Relaxed point defects in TiSn4O10 (P-1)

Each is one defect in a periodic cell, named by the atoms that it adds and removes. Nearby atoms may have rearranged, and its site needn't be the most stable one. Unless it was free, the lattice is the bulk crystal's, which may come from another functional.

One interstitial Ag atom (AgO160Sn64Ti16, charge +2, atomic moments summing to 0.9 μB), relaxed in r2SCAN:
241
Lattice="9.4778 11.3571 -0.0197 14.19 -5.6795 0.0124 0.0023 8.7547 -13.1382" pbc="T T T"
Sn 14.228 8.775 -13.132
O 3.295 9.871 -12.393
O 8.007 9.895 -12.376
O 7.997 15.589 -12.368
O 12.728 15.589 -12.374
O 17.47 15.579 -12.37
O 12.74 4.246 -12.341
O 3.842 7.076 -12.271
O 8.588 7.071 -12.272
O 13.256 7.117 -12.273
O 12.729 9.921 -12.346
O 17.435 9.893 -12.32
O 3.868 12.685 -12.297
O 18.041 12.746 -12.273
O 22.734 12.746 -12.281
O 8.561 12.757 -12.295
O 13.294 12.773 -12.279
O 15.463 5.589 -11.46
O 6.144 5.805 -11.321
O 10.894 5.82 -11.305
O 0.903 8.526 -11.312
O 5.652 8.588 -11.278
O 10.369 8.606 -11.266
O 6.223 11.467 -11.34
O 10.843 11.519 -11.345
O 15.573 11.539 -11.347
O 20.312 11.472 -11.318
O 5.678 14.249 -11.32
O 10.355 14.275 -11.275
O 15.096 14.288 -11.273
O 19.839 14.27 -11.299
O 10.855 17.155 -11.338
O 15.061 8.633 -11.214
Sn 2.397 9.689 -10.578
Ti 5.073 12.656 -10.554
Ti 9.459 18.34 -10.559
Sn 11.809 4.145 -10.518
Sn 7.103 4.167 -10.506
Ti 4.766 6.966 -10.538
Ti 9.475 6.999 -10.524
Ti 13.869 7.04 -10.514
Ag 16.561 7.013 -10.546
Sn 7.155 9.781 -10.524
Sn 11.782 9.914 -10.518
Sn 21.317 9.872 -10.51
Sn 16.539 10.008 -10.466
Ti 9.461 12.695 -10.544
Ti 14.175 12.728 -10.529
Ti 18.952 12.712 -10.526
Sn 11.833 15.529 -10.534
O 3.842 5.411 -9.776
O 8.582 5.423 -9.772
O 3.869 11.074 -9.834
O 8.567 11.093 -9.781
O 13.286 11.111 -9.77
O 22.762 11.106 -9.753
O 8.044 13.863 -9.76
O 12.814 2.532 -9.734
O 13.259 5.452 -9.73
O 3.367 8.145 -9.721
O 8.096 8.165 -9.72
O 12.718 8.221 -9.724
O 18.031 11.172 -9.734
O 12.797 13.878 -9.744
O 17.561 13.886 -9.746
O 17.668 8.411 -9.604
O 15.094 1.26 -8.769
O 5.654 6.913 -8.776
O 10.385 6.928 -8.759
O 15.088 6.994 -8.759
O 5.689 12.571 -8.784
O 10.359 12.615 -8.783
O 15.108 12.607 -8.784
O 19.877 12.615 -8.78
O 6.212 4.094 -8.672
O 10.944 4.095 -8.677
O 15.696 4.111 -8.716
O 6.21 9.765 -8.701
O 10.934 9.79 -8.67
O 15.649 9.811 -8.654
O 20.388 9.757 -8.692
O 10.947 15.462 -8.695
Sn 14.207 -0.384 -7.875
Sn 11.86 2.427 -7.899
Sn 18.898 5.249 -7.91
Sn 4.732 5.269 -7.901
Sn 9.467 5.273 -7.896
Sn 14.236 5.294 -7.883
Sn 2.366 8.084 -7.912
Sn 7.104 8.084 -7.904
Sn 11.791 8.116 -7.854
Sn 9.451 10.962 -7.904
Sn 14.168 10.984 -7.891
Sn 18.968 10.986 -7.888
Sn 7.143 13.797 -7.904
Sn 11.827 13.78 -7.919
Sn 16.583 13.77 -7.925
Sn 16.558 8.198 -7.797
O 12.76 0.79 -7.062
O 3.821 3.6 -7.094
O 8.565 3.603 -7.09
O 13.32 3.624 -7.098
O 3.28 6.447 -7.086
O 8.018 6.45 -7.077
O 12.762 6.475 -7.077
O 17.466 6.483 -7.107
O 3.814 9.28 -7.1
O 8.559 9.282 -7.098
O 13.29 9.286 -7.096
O 8.009 12.138 -7.09
O 12.723 12.14 -7.085
O 17.495 12.139 -7.087
O 8.582 14.981 -7.107
O 18.04 9.341 -7.045
O 6.175 2.302 -6.06
O 10.93 2.321 -6.054
O 15.641 2.304 -6.053
O 19.811 5.155 -6.062
O 6.176 7.982 -6.064
O 20.372 7.989 -6.073
O 10.363 10.832 -6.053
O 15.107 10.831 -6.051
O 10.909 13.668 -6.07
O 15.102 -0.524 -6.027
O 5.633 5.153 -6.045
O 10.383 5.156 -6.048
O 15.134 5.157 -6.044
O 10.902 7.986 -6.026
O 15.637 7.992 -6.009
O 19.877 10.846 -6.047
Sn 14.189 -2.186 -5.214
Sn 7.092 0.674 -5.223
Sn 11.835 0.689 -5.21
Sn 16.555 0.665 -5.219
Sn 4.728 3.483 -5.237
Sn 9.471 3.491 -5.234
Sn 14.207 3.492 -5.231
Sn 7.089 6.344 -5.229
Sn 11.832 6.345 -5.219
Sn 16.579 6.349 -5.215
Sn 21.262 6.342 -5.233
Sn 4.732 9.157 -5.246
Sn 9.449 9.171 -5.228
Sn 14.182 9.181 -5.217
Sn 18.97 9.193 -5.212
Sn 11.81 12.031 -5.233
O 3.251 4.656 -4.463
O 7.992 4.665 -4.463
O 12.738 4.668 -4.46
O 17.462 4.662 -4.459
O 7.97 10.343 -4.479
O 12.709 10.35 -4.469
O 17.475 10.352 -4.47
O 12.726 -1.006 -4.446
O 3.83 1.813 -4.38
O 8.572 1.823 -4.376
O 13.299 1.84 -4.361
O 18.012 1.826 -4.365
O 8.549 7.51 -4.369
O 13.291 7.516 -4.366
O 18.043 7.52 -4.384
O 22.737 7.508 -4.389
O 15.081 -2.368 -3.351
O 6.129 0.543 -3.4
O 10.868 0.549 -3.39
O 15.574 0.551 -3.4
O 5.65 3.307 -3.383
O 10.39 3.314 -3.379
O 15.112 3.32 -3.371
O 6.11 6.226 -3.408
O 10.854 6.228 -3.404
O 15.595 6.236 -3.406
O 20.305 6.218 -3.412
O 5.636 8.988 -3.387
O 10.362 9.004 -3.372
O 15.11 9.009 -3.37
O 19.866 8.995 -3.367
O 10.843 11.899 -3.422
Ti 9.445 13.072 -2.666
Sn 11.85 -1.097 -2.608
Sn 16.536 -1.095 -2.62
Ti 4.76 1.716 -2.648
Ti 9.486 1.733 -2.628
Ti 14.201 1.747 -2.616
Sn 7.095 4.587 -2.631
Sn 11.838 4.585 -2.625
Sn 16.56 4.582 -2.624
Ti 4.734 7.417 -2.628
Ti 9.468 7.416 -2.618
Ti 14.208 7.423 -2.613
Ti 18.934 7.407 -2.629
Sn 7.09 10.242 -2.641
Sn 16.594 10.249 -2.641
Sn 11.833 10.256 -2.631
O 3.829 0.158 -1.869
O 8.569 0.157 -1.867
O 17.992 0.155 -1.864
O 3.36 2.94 -1.885
O 8.097 2.948 -1.863
O 8.554 5.837 -1.87
O 13.303 5.839 -1.874
O 18.023 5.834 -1.88
O 22.726 5.825 -1.88
O 12.809 -2.745 -1.803
O 13.309 0.155 -1.846
O 12.822 2.944 -1.826
O 17.548 2.946 -1.824
O 8.068 8.611 -1.831
O 12.82 8.625 -1.829
O 17.565 8.612 -1.839
O 0.888 1.595 -0.914
O 19.801 1.634 -0.852
O 5.641 1.651 -0.867
O 10.37 1.658 -0.865
O 15.117 1.661 -0.863
O 10.365 7.338 -0.872
O 15.109 7.342 -0.869
O 19.825 7.313 -0.873
O 6.239 -1.185 -0.777
O 10.947 -1.183 -0.773
O 6.197 4.482 -0.786
O 10.941 4.508 -0.786
O 15.679 4.51 -0.777
O 20.388 4.488 -0.786
O 10.941 10.175 -0.794
O 15.682 -1.209 -0.739
Sn 2.388 2.711 -0.14
Sn 7.153 2.801 -0.073
Sn 11.8 -2.88 -0.02
Sn 4.769 -0.042 -0.022
Sn 9.483 -0.017 -0.009
Sn 18.886 -0.033 -0.021
Sn 11.841 2.835 -0.019
Sn 16.58 2.833 -0.014
Sn 18.916 5.649 -0.023
Sn 9.467 5.671 -0.014
Sn 14.204 5.675 -0.011
Sn 7.083 8.489 -0.024
Sn 11.84 8.506 -0.017
Sn 16.597 8.494 -0.023
Sn 9.442 11.313 -0.043
